Relaxed structures from a DFT study of these cases:
- Mo(CO)6 adsorbed on a full inhibitor layer of ethanol (bound by EtOH → C2H5O* + ½ H2; 6.7 per nm²) on bare W(110)
- the reaction Mo(CO)6 → Mo(CO)6* (between the inhibitors) at a full inhibitor layer of ethanol (bound by EtOH → C2H5O* + ½ H2; 6.7 per nm²) on bare W(110)
- the reaction [C2H5O]* + Mo(CO)6 → [C2H5O]Mo(CO)5* + CO at a full inhibitor layer of ethanol (bound by EtOH → C2H5O* + ½ H2; 6.7 per nm²) on bare W(110)
- Mo(CO)6 adsorbed on a full inhibitor layer of ethanol (bound by EtOH → C2H5O* + ½ H2; 6.7 per nm²), less one molecule per cell, on bare W(110)
- the reaction Mo(CO)6 → Mo(CO)5* + CO* at a full inhibitor layer of ethanol (bound by EtOH → C2H5O* + ½ H2; 6.7 per nm²), less one molecule per cell, on bare W(110)
- the reaction [C2H5O]* + Mo(CO)6 → [C2H5O]Mo(CO)5* + CO at a full inhibitor layer of ethanol (bound by EtOH → C2H5O* + ½ H2; 6.7 per nm²), less one molecule per cell, on bare W(110)

They can include metastable forms and reference structures, such as a clean host or a free molecule. Learned potentials proposed many of the starting structures, and made any amorphous part.

A slab (C26H50MoO16W84), relaxed in r2SCAN+rVV10 with the first 42 atoms held:
177
Lattice="12.9382 0 0 -5.9863 11.47 0 0 0 30" pbc="T T F"
W 3.862 0.273 6
W 11.586 0.819 6
W 6.373 1.365 6
W 1.159 1.912 6
W 8.883 2.458 6
W 3.669 3.004 6
W -1.545 3.55 6
W 6.179 4.096 6
W 0.965 4.643 6
W 8.69 5.189 6
W 3.476 5.735 6
W -1.738 6.281 6
W 5.986 6.827 6
W 0.772 7.374 6
W 8.497 7.92 6
W 3.283 8.466 6
W -1.931 9.012 6
W 5.793 9.558 6
W 0.579 10.104 6
W -4.635 10.651 6
W 3.09 11.197 6
W 0 0 8.235
W 7.724 0.546 8.235
W 2.51 1.092 8.235
W 10.235 1.639 8.235
W 5.021 2.185 8.235
W -0.193 2.731 8.235
W 7.531 3.277 8.235
W 2.317 3.823 8.235
W 10.042 4.37 8.235
W 4.828 4.916 8.235
W -0.386 5.462 8.235
W 7.338 6.008 8.235
W 2.124 6.554 8.235
W -3.09 7.101 8.235
W 4.635 7.647 8.235
W -0.579 8.193 8.235
W 7.145 8.739 8.235
W 1.931 9.285 8.235
W -3.283 9.832 8.235
W 4.441 10.378 8.235
W -0.772 10.924 8.235
W 8.89 2.464 10.446
W 3.862 0.269 10.487
W 11.578 0.809 10.482
W 6.376 1.377 10.462
W 1.158 1.917 10.471
W 3.664 3.01 10.496
W -1.547 3.549 10.475
W 6.193 4.107 10.454
W 0.962 4.644 10.482
W 8.697 5.198 10.477
W 3.484 5.751 10.489
W -1.731 6.292 10.464
W 5.99 6.837 10.476
W 0.765 7.377 10.47
W 8.502 7.91 10.476
W 3.285 8.467 10.472
W -1.931 9.011 10.479
W 5.77 9.528 10.524
W 0.571 10.09 10.463
W -4.637 10.646 10.463
W 3.09 11.184 10.48
W 7.715 0.569 12.523
W 0.06 0.058 12.613
W 2.421 1.023 12.649
W 5.106 2.208 12.636
W -0.28 2.707 12.641
W 10.043 4.38 12.551
W 4.813 4.928 12.596
W 2.179 6.512 12.594
W -0.541 8.141 12.644
W 7.121 8.68 12.611
W -3.208 9.848 12.643
W 10.239 1.673 12.691
W 7.487 3.283 12.679
W 2.348 3.745 12.713
W -0.344 5.468 12.686
W 7.343 6.028 12.658
W -3.084 7.115 12.69
W 1.922 9.301 12.679
W 4.297 10.379 12.72
W -0.804 10.956 12.679
W 4.646 7.687 12.888
O 3.13 5.177 14.085
O 6.549 10.13 14.117
O 10.202 0.318 14.317
O 5.015 0.905 14.287
O 2.573 2.329 14.305
O -0.066 4.073 14.314
O 7.291 4.634 14.341
O -3.44 8.544 14.321
O 0.643 8.803 14.325
O 4.763 7.725 14.82
H 8.256 0.093 14.975
H -1.951 4.127 15.132
H 1.089 6.954 15.112
H 6.794 1.467 15.157
H 0.847 1.662 15.184
H 9.14 4.401 15.213
H -1.646 8.938 15.259
H -4.795 10.708 15.257
C 9.276 0.195 15.391
C -0.925 3.891 15.446
C 8.17 4.863 15.442
H 6.731 7.52 15.382
C 7.168 10.243 15.418
C 5.784 1.149 15.461
C 1.815 2.078 15.492
C 3.106 5.261 15.531
H 8.346 5.937 15.524
C 0.869 7.975 15.464
C -2.697 8.77 15.52
H 5.032 4.313 15.563
H 5.746 6.104 15.596
H -0.919 2.83 15.718
C 5.732 7.189 15.7
H 2.912 0.276 15.818
H 9.225 2.296 15.764
H 2.083 5.042 15.842
H 3.33 6.3 15.765
H 2.913 8.571 15.766
H 7.341 9.235 15.797
H 0.209 10.545 15.757
H 3.492 10.722 15.905
H 12.18 0.59 16.018
H 5.332 1.996 15.982
H 1.624 3.029 15.992
H -2.54 6.687 16.009
H -0.07 7.922 16.027
H -3.067 9.694 15.976
H 3.743 3.314 16.201
C 4.112 4.329 16.155
C 9.364 1.372 16.329
H -0.459 5.797 16.328
C 1.983 8.5 16.334
C -0.15 11.394 16.34
C 2.535 1.113 16.406
C 6.335 11.042 16.381
C -2.852 7.619 16.485
H 5.354 10.593 16.519
H 7.289 3.281 16.617
C -0.529 4.751 16.625
C 7.615 4.314 16.74
H -1.132 11.146 16.745
H 10.329 1.409 16.834
H -3.891 7.517 16.809
H 1.736 9.474 16.755
H 3.384 1.57 16.915
H 8.585 1.305 17.092
H 0.423 4.444 17.06
H 6.767 4.898 17.096
C 5.465 7.58 17.139
H 6.517 0.091 17.18
H 1.85 0.739 17.169
H 4.356 4.662 17.166
H 2.143 7.805 17.161
H 5.442 8.662 17.259
H -1.294 4.669 17.403
H -2.234 7.786 17.37
H 6.832 11.07 17.354
H 8.393 4.338 17.508
H 4.509 7.181 17.487
H 6.254 7.182 17.784
O 3.778 10.221 18.731
O 2.46 5.677 18.884
O -0.5 9.062 18.851
C 3.176 9.508 19.39
C 2.33 6.636 19.494
C 0.402 8.791 19.499
Mo 2.048 8.32 20.631
C 3.738 7.851 21.704
C 1.723 9.967 21.818
C 0.886 7.207 21.91
O 4.687 7.589 22.282
O 1.539 10.878 22.481
O 0.239 6.593 22.622

A slab (C26H50MoO16W84), relaxed in r2SCAN+rVV10 with the first 42 atoms held:
177
Lattice="12.9382 0 0 -5.9863 11.47 0 0 0 30" pbc="T T F"
W 3.862 0.273 6
W 11.586 0.819 6
W 6.373 1.365 6
W 1.159 1.912 6
W 8.883 2.458 6
W 3.669 3.004 6
W -1.545 3.55 6
W 6.179 4.096 6
W 0.965 4.643 6
W 8.69 5.189 6
W 3.476 5.735 6
W -1.738 6.281 6
W 5.986 6.827 6
W 0.772 7.374 6
W 8.497 7.92 6
W 3.283 8.466 6
W -1.931 9.012 6
W 5.793 9.558 6
W 0.579 10.104 6
W -4.635 10.651 6
W 3.09 11.197 6
W 0 0 8.235
W 7.724 0.546 8.235
W 2.51 1.092 8.235
W 10.235 1.639 8.235
W 5.021 2.185 8.235
W -0.193 2.731 8.235
W 7.531 3.277 8.235
W 2.317 3.823 8.235
W 10.042 4.37 8.235
W 4.828 4.916 8.235
W -0.386 5.462 8.235
W 7.338 6.008 8.235
W 2.124 6.554 8.235
W -3.09 7.101 8.235
W 4.635 7.647 8.235
W -0.579 8.193 8.235
W 7.145 8.739 8.235
W 1.931 9.285 8.235
W -3.283 9.832 8.235
W 4.441 10.378 8.235
W -0.772 10.924 8.235
W 8.89 2.463 10.446
W 3.862 0.268 10.488
W 11.578 0.809 10.481
W 6.375 1.376 10.463
W 1.158 1.917 10.47
W 3.663 3.009 10.496
W -1.547 3.549 10.475
W 6.192 4.106 10.455
W 0.961 4.645 10.481
W 8.695 5.197 10.477
W 3.484 5.751 10.489
W -1.732 6.292 10.463
W 5.989 6.836 10.476
W 0.764 7.378 10.469
W 8.502 7.91 10.475
W 3.285 8.468 10.474
W -1.932 9.011 10.478
W 5.77 9.528 10.524
W 0.572 10.09 10.464
W -4.637 10.647 10.462
W 3.091 11.183 10.481
W 7.718 0.567 12.523
W 0.059 0.062 12.609
W 5.104 2.206 12.637
W -0.283 2.711 12.642
W 10.039 4.381 12.551
W 4.808 4.923 12.598
W 2.176 6.512 12.594
W -0.544 8.142 12.643
W 7.121 8.677 12.608
W -3.212 9.849 12.643
W 2.421 1.025 12.651
W 10.24 1.674 12.689
W 7.485 3.281 12.679
W 2.345 3.746 12.712
W -0.348 5.471 12.686
W 7.339 6.026 12.659
W -3.088 7.115 12.688
W 1.923 9.3 12.679
W 4.302 10.379 12.729
W -0.804 10.953 12.678
W 4.644 7.681 12.887
O 3.118 5.176 14.088
O 6.508 10.135 14.097
O 10.19 0.328 14.321
O 5.008 0.898 14.286
O 2.557 2.333 14.309
O -0.082 4.081 14.318
O 7.277 4.633 14.339
O -3.454 8.546 14.318
O 0.635 8.812 14.323
O 4.757 7.717 14.822
H 8.228 0.141 14.947
H -1.969 4.164 15.126
H 1.065 6.961 15.112
H 6.764 1.495 15.181
H 0.819 1.663 15.167
H 9.118 4.385 15.222
H -1.668 8.955 15.265
H -4.841 10.679 15.258
C 9.246 0.215 15.379
C -0.95 3.904 15.443
C 8.15 4.855 15.446
H 6.718 7.468 15.388
C 7.115 10.225 15.407
C 5.756 1.154 15.47
C 1.787 2.074 15.486
C 3.075 5.261 15.533
H 8.334 5.927 15.531
C 0.853 7.983 15.464
C -2.718 8.773 15.521
H 4.978 4.269 15.573
H 5.702 6.075 15.599
H -0.965 2.84 15.704
C 5.711 7.16 15.703
H 2.87 0.262 15.803
H 9.232 2.312 15.775
H 2.046 5.047 15.829
H 3.3 6.299 15.768
H 2.9 8.563 15.772
H 7.272 9.209 15.772
H 0.219 10.558 15.765
H 3.43 10.733 15.886
H 12.155 0.578 16.033
H 5.277 1.989 15.986
H 1.594 3.021 15.994
H -2.542 6.688 15.996
H -0.088 7.938 16.025
H -3.099 9.69 15.981
C 4.067 4.326 16.177
C 9.344 1.38 16.331
H 3.677 3.321 16.265
H -0.451 5.793 16.348
C 1.968 8.498 16.337
C -0.166 11.397 16.346
C 2.496 1.097 16.396
C 6.288 11.021 16.376
C -2.863 7.614 16.478
H 5.299 10.585 16.5
H 7.256 3.275 16.613
C -0.545 4.745 16.633
C 7.583 4.306 16.739
H -1.15 11.128 16.732
H 10.303 1.392 16.85
H -3.902 7.5 16.8
H 1.728 9.475 16.757
H 3.346 1.544 16.912
H 8.553 1.319 17.082
H 0.398 4.414 17.073
H 6.735 4.893 17.089
C 5.446 7.558 17.141
H 6.483 0.103 17.198
H 1.804 0.723 17.154
H 4.332 4.688 17.172
H 2.12 7.803 17.166
H 5.443 8.641 17.259
H -1.317 4.671 17.404
H -2.248 7.781 17.365
H 6.78 11.022 17.353
H 8.356 4.328 17.513
H 4.48 7.179 17.484
H 6.223 7.145 17.791
O 3.77 10.227 18.723
O -0.528 9.07 18.815
O 2.453 5.709 18.948
C 3.15 9.536 19.389
C 2.31 6.676 19.542
C 0.371 8.822 19.477
Mo 2.001 8.38 20.642
C 3.669 7.948 21.765
C 1.651 10.056 21.78
C 0.819 7.294 21.925
O 4.604 7.703 22.372
O 1.45 10.984 22.414
O 0.162 6.698 22.643

A slab (C26H50MoO16W84), relaxed in r2SCAN+rVV10 with the first 42 atoms held:
177
Lattice="12.9382 0 0 -5.9863 11.47 0 0 0 30" pbc="T T F"
W 3.862 0.273 6
W 11.586 0.819 6
W 6.373 1.365 6
W 1.159 1.912 6
W 8.883 2.458 6
W 3.669 3.004 6
W -1.545 3.55 6
W 6.179 4.096 6
W 0.965 4.643 6
W 8.69 5.189 6
W 3.476 5.735 6
W -1.738 6.281 6
W 5.986 6.827 6
W 0.772 7.374 6
W 8.497 7.92 6
W 3.283 8.466 6
W -1.931 9.012 6
W 5.793 9.558 6
W 0.579 10.104 6
W -4.635 10.651 6
W 3.09 11.197 6
W 0 0 8.235
W 7.724 0.546 8.235
W 2.51 1.092 8.235
W 10.235 1.639 8.235
W 5.021 2.185 8.235
W -0.193 2.731 8.235
W 7.531 3.277 8.235
W 2.317 3.823 8.235
W 10.042 4.37 8.235
W 4.828 4.916 8.235
W -0.386 5.462 8.235
W 7.338 6.008 8.235
W 2.124 6.554 8.235
W -3.09 7.101 8.235
W 4.635 7.647 8.235
W -0.579 8.193 8.235
W 7.145 8.739 8.235
W 1.931 9.285 8.235
W -3.283 9.832 8.235
W 4.441 10.378 8.235
W -0.772 10.924 8.235
W 8.902 2.481 10.447
W -1.515 3.581 10.442
W 1.012 4.644 10.424
W 3.274 8.464 10.443
W -4.656 10.643 10.442
W 3.077 11.195 10.449
W 3.859 0.247 10.496
W 11.577 0.824 10.45
W 6.363 1.358 10.474
W 1.151 1.89 10.464
W 3.681 3.008 10.512
W 6.173 4.113 10.509
W 8.709 5.203 10.507
W 3.501 5.737 10.511
W -1.727 6.283 10.485
W 5.995 6.827 10.521
W 0.763 7.367 10.49
W 8.475 7.942 10.452
W -1.944 8.998 10.496
W 5.776 9.578 10.467
W 0.564 10.082 10.455
W 2.44 1.061 12.516
W 7.768 0.464 12.596
W 10.275 1.76 12.579
W -0.251 2.701 12.56
W 7.504 3.147 12.601
W -0.253 5.347 12.617
W 7.196 8.811 12.634
W 1.931 9.281 12.594
W 4.366 10.372 12.592
W -0.741 10.88 12.637
W 2.274 3.838 12.72
W 2.228 6.531 12.655
W -3.189 7.28 12.667
W -0.516 8.144 12.719
W 5.098 2.168 12.758
W 10.044 4.424 12.752
W 4.829 4.84 12.764
W 4.639 7.815 12.758
W -0.016 0.041 12.875
W 7.375 5.926 12.895
W -3.214 9.926 12.872
C -2.015 6.034 13.895
O 9.564 0.452 14.033
O 3.083 2.348 14.046
C 8.172 7.495 14.146
O 0.28 3.889 14.231
C 8.38 4.388 14.161
O 3.037 5.177 14.227
O -0.77 6.577 14.189
O 1.265 8.148 14.204
O 5.909 5.544 14.301
O 5.341 0.651 14.369
O 7.671 3.386 14.638
O 4.672 7.873 14.665
O 7.436 8.459 14.667
O 12.771 0.134 14.784
O -3.179 10.131 14.772
H 7.264 1.205 14.878
H 5.322 9.735 15.117
H 0.859 10.958 15.126
C 6.488 0.515 15.238
H 1.514 1.648 15.162
H -1.535 3.863 15.164
C 2.406 2.25 15.333
H 1.385 5.627 15.329
H -0.58 2.388 15.362
C -0.537 3.48 15.377
Mo 9.332 5.966 15.398
H 2.714 6.797 15.414
H -0.095 9.052 15.415
H 3.608 9.409 15.397
C 9.736 0.435 15.476
C 2.458 5.744 15.469
C 0.715 8.341 15.545
C 4.612 8.992 15.501
H 10.74 0.058 15.634
H 10.136 2.526 15.629
H 2.082 3.253 15.57
H -2.07 8.648 15.601
C 5.741 5.713 15.708
H 4.75 6.112 15.829
H 0.275 7.392 15.822
C -2.345 9.682 15.819
H -1.434 10.289 15.796
H -4.528 11.223 15.943
H 3.03 11.181 15.857
H 5.366 3.643 16.03
H 6.427 6.498 16
C -5.605 11.124 16.009
H 3.634 0.705 16.121
H 7.137 10.055 16.073
C 9.573 1.756 16.152
H 8.546 2.094 16.213
C 3.254 1.675 16.417
C 5.919 4.452 16.509
H 2.006 9.803 16.536
H 6.956 4.149 16.593
C -2.164 6.573 16.589
C 6.274 0.793 16.713
H 4.095 2.318 16.659
C -0.108 3.98 16.731
C 1.596 8.805 16.675
H -0.006 5.061 16.752
C 2.865 5.227 16.842
H 6.074 1.842 16.916
H 3.137 4.178 16.87
C 9.329 4.658 16.873
C 8.334 6.848 16.864
H 2.405 8.121 16.912
C 4.935 8.699 16.952
H 5.48 0.181 17.142
H 0.808 3.524 17.1
H 5.988 8.467 17.084
C -0.133 0.371 17.24
H 7.201 0.536 17.231
H 0.088 1.437 17.222
H 9.968 1.676 17.167
H -3.942 9.271 17.216
C -2.97 9.753 17.199
H 2.641 1.566 17.316
H 3.686 5.789 17.275
H 4.352 7.864 17.343
H 11.734 0.249 17.392
H -0.908 3.726 17.433
O -1.378 6.869 17.394
H 5.52 4.613 17.514
H 2.006 5.363 17.5
H 0.937 8.843 17.549
H 4.698 9.576 17.56
H -3.084 10.775 17.558
O 7.871 7.28 17.835
O 9.322 4.061 17.869
H -2.321 9.222 17.897
H -5.617 11.409 18.11

A slab (C26H50MoO16W84), relaxed in r2SCAN+rVV10 with the first 42 atoms held:
177
Lattice="12.9382 0 0 -5.9863 11.47 0 0 0 30" pbc="T T F"
W 3.862 0.273 6
W 11.586 0.819 6
W 6.373 1.365 6
W 1.159 1.912 6
W 8.883 2.458 6
W 3.669 3.004 6
W -1.545 3.55 6
W 6.179 4.096 6
W 0.965 4.643 6
W 8.69 5.189 6
W 3.476 5.735 6
W -1.738 6.281 6
W 5.986 6.827 6
W 0.772 7.374 6
W 8.497 7.92 6
W 3.283 8.466 6
W -1.931 9.012 6
W 5.793 9.558 6
W 0.579 10.104 6
W -4.635 10.651 6
W 3.09 11.197 6
W 0 0 8.235
W 7.724 0.546 8.235
W 2.51 1.092 8.235
W 10.235 1.639 8.235
W 5.021 2.185 8.235
W -0.193 2.731 8.235
W 7.531 3.277 8.235
W 2.317 3.823 8.235
W 10.042 4.37 8.235
W 4.828 4.916 8.235
W -0.386 5.462 8.235
W 7.338 6.008 8.235
W 2.124 6.554 8.235
W -3.09 7.101 8.235
W 4.635 7.647 8.235
W -0.579 8.193 8.235
W 7.145 8.739 8.235
W 1.931 9.285 8.235
W -3.283 9.832 8.235
W 4.441 10.378 8.235
W -0.772 10.924 8.235
W 8.902 2.48 10.446
W -1.515 3.58 10.442
W 1.012 4.642 10.424
W 3.275 8.464 10.443
W -4.657 10.642 10.443
W 3.077 11.196 10.449
W 3.858 0.247 10.496
W 11.577 0.824 10.45
W 6.363 1.357 10.474
W 1.151 1.889 10.464
W 3.68 3.008 10.511
W 6.173 4.113 10.509
W 8.709 5.203 10.507
W 3.499 5.738 10.509
W -1.726 6.283 10.485
W 5.994 6.828 10.52
W 0.763 7.368 10.49
W 8.475 7.942 10.452
W -1.945 8.999 10.496
W 5.776 9.577 10.467
W 0.563 10.082 10.455
W 2.442 1.061 12.517
W 7.768 0.463 12.596
W 10.276 1.76 12.578
W -0.252 2.701 12.562
W 7.506 3.147 12.601
W -0.252 5.347 12.617
W 7.196 8.81 12.634
W 1.933 9.281 12.594
W 4.365 10.372 12.593
W -0.741 10.88 12.639
W 2.275 3.836 12.72
W 2.229 6.529 12.654
W -3.185 7.281 12.667
W -0.516 8.145 12.72
W 5.099 2.168 12.758
W 10.045 4.425 12.752
W 4.828 4.84 12.761
W 4.64 7.814 12.759
W -0.014 0.04 12.876
W 7.375 5.927 12.895
W -3.214 9.926 12.872
C -2.014 6.033 13.897
O 9.559 0.451 14.031
O 3.083 2.348 14.047
C 8.17 7.491 14.147
O 0.276 3.888 14.232
C 8.384 4.39 14.161
O 3.031 5.178 14.23
O -0.769 6.576 14.191
O 1.26 8.155 14.204
O 5.91 5.537 14.3
O 5.348 0.651 14.37
O 7.676 3.385 14.636
O 4.676 7.87 14.666
O 7.435 8.457 14.665
O 12.779 0.127 14.785
O -3.183 10.125 14.773
H 7.251 1.253 14.904
H 5.332 9.73 15.124
H 0.9 10.989 15.108
C 6.496 0.531 15.243
H 1.51 1.654 15.161
H -1.539 3.87 15.168
C 2.404 2.253 15.333
H 1.378 5.639 15.33
H -0.593 2.389 15.361
C -0.543 3.48 15.378
Mo 9.332 5.968 15.399
H 2.712 6.802 15.413
H -0.078 9.101 15.404
H 3.615 9.411 15.393
C 9.751 0.446 15.472
C 2.451 5.75 15.469
C 0.711 8.367 15.541
C 4.617 8.989 15.503
H 10.763 0.085 15.615
H 10.067 2.555 15.565
H 2.083 3.257 15.569
H -2.066 8.647 15.601
C 5.739 5.699 15.707
H 4.749 6.101 15.828
H 0.243 7.432 15.82
C -2.345 9.68 15.818
H -1.438 10.291 15.79
H 3.062 11.184 15.87
H 5.365 3.624 16.009
H 6.428 6.478 16.006
C -5.596 11.121 16.011
H -4.52 11.242 15.952
H 3.631 0.708 16.122
C 9.58 1.771 16.14
H 7.168 10.048 16.068
H 8.547 2.066 16.276
C 3.248 1.676 16.419
C 5.911 4.431 16.501
H 2.031 9.799 16.534
H 6.947 4.129 16.593
C -2.164 6.571 16.591
C 6.264 0.766 16.724
H 4.086 2.321 16.667
C -0.11 3.975 16.733
C 1.599 8.811 16.674
H -0.002 5.056 16.756
C 2.856 5.232 16.843
H 3.123 4.182 16.873
C 9.326 4.661 16.876
C 8.331 6.85 16.863
H 2.392 8.109 16.912
H 6.04 1.805 16.952
C 4.929 8.691 16.955
H 5.48 0.127 17.132
H 10.053 1.727 17.124
H 0.804 3.513 17.101
H 5.983 8.463 17.095
C -0.143 0.351 17.243
H 7.192 0.514 17.242
H 0.041 1.425 17.223
H -3.937 9.269 17.222
C -2.965 9.752 17.2
H 2.631 1.563 17.315
H 3.681 5.791 17.274
H 4.348 7.851 17.336
H 11.729 0.191 17.4
H -0.911 3.725 17.435
O -1.375 6.866 17.393
H 5.5 4.583 17.502
H 1.998 5.373 17.502
H 0.94 8.864 17.547
H 4.682 9.563 17.566
H -3.078 10.773 17.559
O 7.868 7.283 17.833
O 9.316 4.066 17.873
H -2.313 9.221 17.896
H -5.61 11.408 18.112

A slab (C24H45MoO15W84), relaxed in r2SCAN+rVV10 with the first 42 atoms held:
169
Lattice="12.9382 0 0 -5.9863 11.47 0 0 0 30" pbc="T T F"
W 3.862 0.273 6
W 11.586 0.819 6
W 6.373 1.365 6
W 1.159 1.912 6
W 8.883 2.458 6
W 3.669 3.004 6
W -1.545 3.55 6
W 6.179 4.096 6
W 0.965 4.643 6
W 8.69 5.189 6
W 3.476 5.735 6
W -1.738 6.281 6
W 5.986 6.827 6
W 0.772 7.374 6
W 8.497 7.92 6
W 3.283 8.466 6
W -1.931 9.012 6
W 5.793 9.558 6
W 0.579 10.104 6
W -4.635 10.651 6
W 3.09 11.197 6
W 0 0 8.235
W 7.724 0.546 8.235
W 2.51 1.092 8.235
W 10.235 1.639 8.235
W 5.021 2.185 8.235
W -0.193 2.731 8.235
W 7.531 3.277 8.235
W 2.317 3.823 8.235
W 10.042 4.37 8.235
W 4.828 4.916 8.235
W -0.386 5.462 8.235
W 7.338 6.008 8.235
W 2.124 6.554 8.235
W -3.09 7.101 8.235
W 4.635 7.647 8.235
W -0.579 8.193 8.235
W 7.145 8.739 8.235
W 1.931 9.285 8.235
W -3.283 9.832 8.235
W 4.441 10.378 8.235
W -0.772 10.924 8.235
W 5.996 6.829 10.445
W 3.281 8.475 10.436
W 3.858 0.273 10.494
W 11.586 0.824 10.471
W 6.38 1.386 10.481
W 1.155 1.917 10.484
W 8.884 2.477 10.458
W 3.678 3.009 10.487
W -1.538 3.552 10.47
W 6.187 4.094 10.483
W 0.969 4.653 10.468
W 8.707 5.197 10.48
W 3.495 5.755 10.476
W -1.729 6.305 10.464
W 0.775 7.388 10.474
W 8.511 7.923 10.496
W -1.929 9.018 10.495
W 5.77 9.538 10.5
W 0.565 10.107 10.467
W -4.645 10.648 10.49
W 3.087 11.202 10.472
W 7.755 0.605 12.555
W 2.432 1.046 12.597
W -0.214 2.699 12.629
W 10.114 4.373 12.569
W 4.827 4.95 12.567
W -0.312 5.504 12.641
W 2.202 6.56 12.554
W 7.103 8.64 12.563
W 4.335 10.328 12.608
W -0.841 10.944 12.636
W 0.029 0.092 12.721
W 10.278 1.682 12.655
W 7.504 3.289 12.712
W 2.377 3.907 12.722
W 7.408 6.026 12.662
W -3.037 7.084 12.7
W -0.486 8.145 12.681
W 1.928 9.358 12.658
W -3.182 9.834 12.748
W 5.082 2.249 12.76
W 4.661 7.684 12.895
O 10.978 0.144 14.141
O 3.18 2.344 14.062
O 0.581 4.027 14.079
O 7.643 9.972 14.054
O 5.371 0.752 14.301
O 7.424 4.681 14.347
O -3.102 8.417 14.357
O 0.812 8.801 14.358
O 4.644 7.519 14.81
H 7.299 0.289 14.931
H 1.853 7.11 14.98
H 9.356 4.822 15.076
H -1.237 8.399 15.249
C 6.373 0.776 15.313
H 5.276 5.607 15.267
C 8.311 4.91 15.432
H -0.904 5.794 15.443
C 1.331 7.994 15.408
C 7.346 9.609 15.415
C 10.53 0.172 15.51
H 6.618 1.818 15.53
C 3.077 2.015 15.464
C 0.573 4.239 15.506
C -2.279 8.613 15.507
H 6.27 9.42 15.471
H 3.463 11.463 15.498
H 3.508 1.02 15.575
H 10.32 2.299 15.61
H 7.855 8.661 15.596
H 2.014 1.943 15.697
H 1.419 4.9 15.716
C 4.758 6.465 15.729
H 3.115 9.137 15.659
H -1.561 4.194 15.812
H 8.184 5.95 15.753
H -2.325 9.675 15.771
H 4.845 3.097 16.039
H 0.742 3.277 15.992
C -0.713 4.859 15.979
H 3.743 6.129 15.985
H 0.493 7.599 15.999
H 5.017 10.815 16.046
H 0.393 0.168 16.111
C 10.841 1.503 16.15
H 11.91 1.718 16.118
H 3.356 4.024 16.199
H 8.231 2.928 16.256
C 3.791 3.031 16.318
C 2.28 8.792 16.269
H -0.291 10.472 16.321
H -2.711 6.696 16.395
C -5.148 10.679 16.375
H -4.064 10.799 16.364
C 5.913 0.045 16.554
C 8.051 3.956 16.574
C -2.712 7.75 16.673
H 1.771 9.649 16.709
H 6.529 7.155 16.756
H 7.02 4.043 16.924
H 5.021 0.512 16.976
H -0.64 5.075 17.049
C 5.492 6.902 16.982
H -3.709 8.013 17.031
H 2.674 8.171 17.073
H 10.51 1.504 17.193
H 6.698 0.079 17.314
H 3.723 2.742 17.371
H 8.72 4.181 17.409
H 5.011 7.777 17.425
H 7.479 10.423 17.391
H -2.011 7.885 17.502
H 5.489 6.095 17.719
O 1.981 5.974 18.086
O 0.913 1.671 18.285
C 1.511 5.313 18.894
C 0.824 2.538 19.028
O -2.26 4.753 19.355
C -1.197 4.523 19.706
Mo 0.714 4.104 20.339
C 2.621 3.672 20.97
O 3.685 3.43 21.306
C 0.64 5.7 21.638
C -0.039 2.861 21.8
O 0.607 6.591 22.351
O -0.445 2.17 22.613
